Relaxed point defects in CdZn4Te5 (P3m1)

Each is one defect in a periodic cell, named by the atoms that it adds and removes. Nearby atoms may have rearranged, and its site needn't be the most stable one. Unless it was free, the lattice is the bulk crystal's, which may come from another functional.

Li in place of one Cd atom (Cd17LiTe90Zn72, charge -1), relaxed in r2SCAN+rVV10:
180
Lattice="13.02 0 0 6.51 11.2757 0 0 0 35.9829" pbc="T T T"
Cd 4.343 0.031 0.039
Cd 8.69 0.028 0.034
Cd 13.023 0.024 0.04
Cd 6.525 3.791 0.032
Cd 10.869 3.787 0.049
Cd 15.198 3.78 0.04
Cd 17.361 7.546 0.031
Cd 8.682 7.559 0.038
Cd 13.023 7.552 0.03
Te 4.301 0.005 2.826
Te 8.653 0.015 2.822
Te 12.979 0.003 2.813
Te 6.488 3.769 2.824
Te 10.838 3.771 2.838
Te 15.155 3.751 2.83
Te 8.648 7.54 2.827
Te 12.993 7.53 2.823
Te 17.327 7.522 2.819
Zn 4.313 2.507 3.694
Zn 8.656 2.518 3.697
Zn 12.99 2.498 3.746
Zn 6.477 6.273 3.694
Zn 10.814 6.28 3.691
Zn 15.158 6.255 3.68
Zn 8.638 10.034 3.741
Zn 12.986 10.04 3.682
Zn 17.311 10.014 3.725
Te 13.026 2.322 6.334
Te 4.37 2.539 6.312
Te 8.717 2.549 6.317
Te 15.149 6.238 6.303
Te 6.488 6.309 6.312
Te 10.813 6.314 6.315
Te 13.013 10.085 6.303
Te 17.451 10.086 6.315
Te 8.52 10.174 6.333
Cd 4.269 0.001 7.434
Cd 8.746 0.012 7.431
Cd 15.132 3.703 7.429
Cd 10.974 3.78 7.411
Cd 13.012 7.573 7.438
Cd 17.298 7.584 7.423
Cd 8.667 7.653 7.417
Cd 6.55 3.806 7.466
Li 19.458 11.257 7.518
Te 8.672 0.003 10.248
Te 12.999 0.004 10.199
Te 10.848 3.767 10.235
Te 15.162 3.758 10.247
Te 8.664 7.54 10.243
Te 17.335 7.537 10.245
Te 4.311 0 10.252
Te 6.496 3.767 10.265
Te 13.002 7.527 10.251
Zn 4.311 2.503 11.092
Zn 8.675 2.507 11.085
Zn 12.997 2.461 11.102
Zn 6.49 6.285 11.085
Zn 10.822 6.266 11.093
Zn 15.174 6.262 11.093
Zn 12.999 10.038 11.095
Zn 8.613 10.051 11.117
Zn 17.38 10.051 11.111
Te 8.69 2.529 13.746
Te 6.514 6.29 13.746
Te 10.853 6.287 13.75
Te 4.345 2.529 13.75
Te 13.024 2.528 13.758
Te 15.191 6.284 13.75
Te 8.686 10.047 13.768
Te 13.026 10.048 13.751
Te 17.361 10.043 13.767
Zn 4.352 0.027 14.621
Zn 8.689 0.028 14.62
Zn 13.026 0.025 14.624
Zn 6.523 3.785 14.609
Zn 10.862 3.783 14.621
Zn 15.197 3.781 14.617
Zn 8.688 7.542 14.62
Zn 13.026 7.542 14.612
Zn 17.365 7.538 14.62
Te 4.332 -0.001 17.273
Te 8.67 0 17.273
Te 6.5 3.757 17.262
Te 10.841 3.758 17.273
Te 15.182 3.756 17.269
Te 8.67 7.514 17.272
Te 13.01 7.516 17.265
Te 17.35 7.514 17.272
Te 19.52 11.274 17.278
Zn 4.327 2.502 18.14
Zn 8.665 2.503 18.141
Zn 13.007 2.5 18.142
Zn 6.495 6.255 18.139
Zn 10.837 6.26 18.142
Zn 15.173 6.257 18.139
Zn 8.666 10.017 18.141
Zn 13.006 10.016 18.14
Zn 17.345 10.016 18.142
Te 4.34 2.506 20.789
Te 8.679 2.506 20.789
Te 13.02 2.507 20.791
Te 6.509 6.265 20.789
Te 10.85 6.265 20.789
Te 15.189 6.265 20.788
Te 8.68 10.023 20.791
Te 13.019 10.023 20.789
Te 17.359 10.022 20.791
Zn 0.002 0.003 21.664
Zn 4.343 0.003 21.664
Zn 8.682 0.003 21.664
Zn 2.173 3.762 21.664
Zn 6.512 3.762 21.664
Zn 10.852 3.761 21.664
Zn 4.342 7.519 21.664
Zn 8.682 7.52 21.664
Zn 13.023 7.52 21.664
Te 6.506 3.756 24.307
Te 10.846 3.756 24.307
Te 15.186 3.756 24.307
Te 8.675 7.514 24.308
Te 13.016 7.514 24.307
Te 17.356 7.514 24.308
Te 10.846 11.273 24.308
Te 15.186 11.274 24.308
Te 19.526 11.273 24.308
Zn 4.332 2.5 25.182
Zn 8.672 2.5 25.182
Zn 13.012 2.5 25.181
Zn 6.502 6.258 25.182
Zn 10.842 6.259 25.181
Zn 15.182 6.258 25.182
Zn 8.672 10.017 25.181
Zn 13.012 10.017 25.182
Zn 17.352 10.017 25.181
Te 4.343 2.51 27.819
Te 8.682 2.509 27.819
Te 13.023 2.509 27.819
Te 6.512 6.268 27.819
Te 10.852 6.267 27.818
Te 15.192 6.267 27.819
Te 8.682 10.026 27.818
Te 13.022 10.026 27.819
Te 17.362 10.025 27.818
Zn 0.005 0.005 28.699
Zn 4.346 0.006 28.698
Zn 8.685 0.005 28.7
Zn 2.175 3.764 28.7
Zn 6.516 3.764 28.701
Zn 10.856 3.764 28.699
Zn 4.345 7.522 28.7
Zn 8.685 7.522 28.7
Zn 13.024 7.522 28.7
Te 4.323 0.004 31.333
Te 8.662 0.005 31.334
Te 13.002 0.004 31.333
Te 6.494 3.762 31.336
Te 10.833 3.763 31.334
Te 15.173 3.761 31.334
Te 8.663 7.518 31.334
Te 13.002 7.52 31.335
Te 17.342 7.519 31.335
Zn 4.319 2.506 32.212
Zn 8.66 2.507 32.213
Zn 12.998 2.507 32.211
Zn 6.488 6.265 32.211
Zn 10.828 6.264 32.217
Zn 15.168 6.264 32.212
Zn 8.658 10.022 32.204
Zn 12.998 10.024 32.208
Zn 17.337 10.022 32.207
Te 4.347 2.531 34.832
Te 8.692 2.532 34.834
Te 13.024 2.526 34.829
Te 6.511 6.292 34.831
Te 10.844 6.286 34.837
Te 15.186 6.282 34.833
Te 17.359 10.045 34.824
Te 8.681 10.053 34.823
Te 13.02 10.052 34.829

Li in place of one Cd atom (Cd17LiTe90Zn72, atomic moments summing to 0.7 μB), relaxed in r2SCAN+rVV10:
180
Lattice="13.02 0 0 6.51 11.2757 0 0 0 35.9829" pbc="T T T"
Cd 0.03 0.021 0.012
Cd 4.365 0.028 0.022
Cd 8.712 0.024 0.012
Cd 2.198 3.778 0.024
Cd 6.544 3.787 0.016
Cd 10.89 3.778 0.021
Cd 4.376 7.542 0.016
Cd 8.719 7.548 0.024
Cd 13.059 7.543 0.01
Te 2.16 3.739 2.818
Te 10.855 3.74 2.818
Te 6.506 3.751 2.813
Te 4.345 7.502 2.812
Te 8.693 7.515 2.819
Te 13.025 7.502 2.809
Te 10.835 11.265 2.816
Te 15.18 11.261 2.808
Te 19.517 11.258 2.789
Zn 4.331 2.492 3.682
Zn 8.672 2.488 3.676
Zn 13.011 2.48 3.723
Zn 10.853 6.242 3.677
Zn 15.192 6.242 3.674
Zn 6.519 6.253 3.68
Zn 8.663 10.012 3.721
Zn 13.003 10.007 3.67
Zn 17.339 10.001 3.701
Te 13.07 2.311 6.318
Te 4.389 2.543 6.304
Te 8.72 2.528 6.299
Te 6.582 6.31 6.303
Te 10.91 6.259 6.303
Te 15.256 6.258 6.298
Te 13.035 10.048 6.294
Te 17.472 10.105 6.295
Te 8.568 10.156 6.315
Cd 4.323 0.019 7.447
Cd 8.75 -0.001 7.448
Cd 10.985 3.731 7.435
Cd 15.166 3.732 7.445
Cd 4.401 7.608 7.445
Cd 8.787 7.645 7.423
Cd 6.577 3.812 7.486
Cd 13.104 7.543 7.46
Li 6.494 11.247 7.539
Te 10.866 3.746 10.242
Te 4.349 7.527 10.25
Te 8.695 7.533 10.232
Te 6.507 11.27 10.203
Te 15.183 3.748 10.25
Te 6.518 3.757 10.271
Te 13.029 7.511 10.258
Te 10.844 11.267 10.251
Te 15.197 11.26 10.252
Zn 13.016 2.444 11.128
Zn 4.329 2.493 11.107
Zn 8.693 2.488 11.104
Zn 10.839 6.249 11.101
Zn 15.203 6.249 11.109
Zn 6.523 6.275 11.096
Zn 8.63 10.042 11.124
Zn 13.014 10.02 11.113
Zn 17.402 10.042 11.128
Te 8.706 2.518 13.749
Te 6.537 6.283 13.745
Te 10.875 6.279 13.748
Te 4.365 2.52 13.752
Te 13.045 2.521 13.769
Te 15.217 6.279 13.753
Te 8.704 10.04 13.767
Te 13.044 10.039 13.756
Te 17.382 10.039 13.769
Zn 0.027 0.018 14.633
Zn 4.368 0.018 14.628
Zn 8.706 0.018 14.63
Zn 2.199 3.776 14.627
Zn 6.54 3.781 14.618
Zn 10.877 3.777 14.626
Zn 4.37 7.535 14.625
Zn 8.709 7.536 14.625
Zn 13.047 7.534 14.621
Te 2.169 3.753 17.272
Te 6.509 3.753 17.264
Te 10.847 3.754 17.271
Te 4.34 7.51 17.269
Te 8.679 7.51 17.269
Te 13.02 7.511 17.266
Te 6.507 11.269 17.279
Te 10.848 11.272 17.271
Te 15.186 11.271 17.274
Zn 4.336 2.497 18.141
Zn 8.673 2.498 18.142
Zn 13.013 2.495 18.14
Zn 6.506 6.253 18.141
Zn 10.845 6.255 18.141
Zn 15.185 6.255 18.14
Zn 8.673 10.012 18.14
Zn 13.012 10.012 18.14
Zn 17.353 10.011 18.14
Te 4.355 2.514 20.785
Te 8.692 2.513 20.787
Te 13.032 2.513 20.785
Te 6.524 6.271 20.786
Te 10.863 6.271 20.786
Te 15.203 6.272 20.785
Te 8.693 10.03 20.785
Te 13.031 10.028 20.785
Te 17.372 10.03 20.785
Zn 0.016 0.01 21.654
Zn 4.356 0.01 21.654
Zn 8.695 0.009 21.653
Zn 2.187 3.769 21.653
Zn 6.528 3.77 21.656
Zn 10.867 3.769 21.654
Zn 4.358 7.528 21.654
Zn 8.698 7.528 21.656
Zn 13.037 7.527 21.656
Te 10.843 3.75 24.297
Te 15.183 3.75 24.295
Te 6.504 3.751 24.299
Te 8.675 7.51 24.298
Te 13.014 7.509 24.299
Te 17.353 7.508 24.296
Te 10.843 11.268 24.296
Te 15.183 11.267 24.296
Te 19.523 11.267 24.296
Zn 4.329 2.494 25.162
Zn 8.669 2.493 25.163
Zn 13.009 2.493 25.162
Zn 6.499 6.253 25.163
Zn 10.84 6.252 25.163
Zn 15.179 6.251 25.163
Zn 8.669 10.012 25.163
Zn 13.009 10.011 25.163
Zn 17.348 10.01 25.162
Te 4.354 2.514 27.803
Te 8.693 2.514 27.804
Te 13.034 2.514 27.804
Te 6.524 6.273 27.805
Te 10.865 6.273 27.804
Te 15.204 6.273 27.804
Te 8.693 10.031 27.804
Te 13.033 10.03 27.804
Te 17.372 10.03 27.803
Zn 0.017 0.011 28.676
Zn 4.358 0.012 28.677
Zn 8.697 0.012 28.677
Zn 2.188 3.77 28.677
Zn 6.528 3.77 28.678
Zn 10.868 3.77 28.677
Zn 4.358 7.528 28.677
Zn 8.699 7.529 28.677
Zn 13.038 7.528 28.68
Te 15.178 3.75 31.317
Te 6.497 3.752 31.321
Te 10.837 3.752 31.318
Te 8.671 7.509 31.318
Te 13.009 7.509 31.322
Te 17.349 7.508 31.318
Te 10.838 11.271 31.318
Te 15.176 11.269 31.318
Te 19.516 11.267 31.316
Zn 4.323 2.495 32.185
Zn 8.663 2.495 32.182
Zn 13.002 2.494 32.179
Zn 6.496 6.255 32.183
Zn 10.834 6.252 32.186
Zn 15.175 6.251 32.183
Zn 8.663 10.011 32.179
Zn 13.001 10.012 32.182
Zn 17.341 10.01 32.179
Te 4.365 2.527 34.817
Te 8.707 2.526 34.814
Te 13.047 2.521 34.808
Te 6.542 6.287 34.815
Te 10.878 6.28 34.818
Te 15.22 6.277 34.815
Te 8.706 10.042 34.808
Te 13.039 10.046 34.814
Te 17.381 10.039 34.808
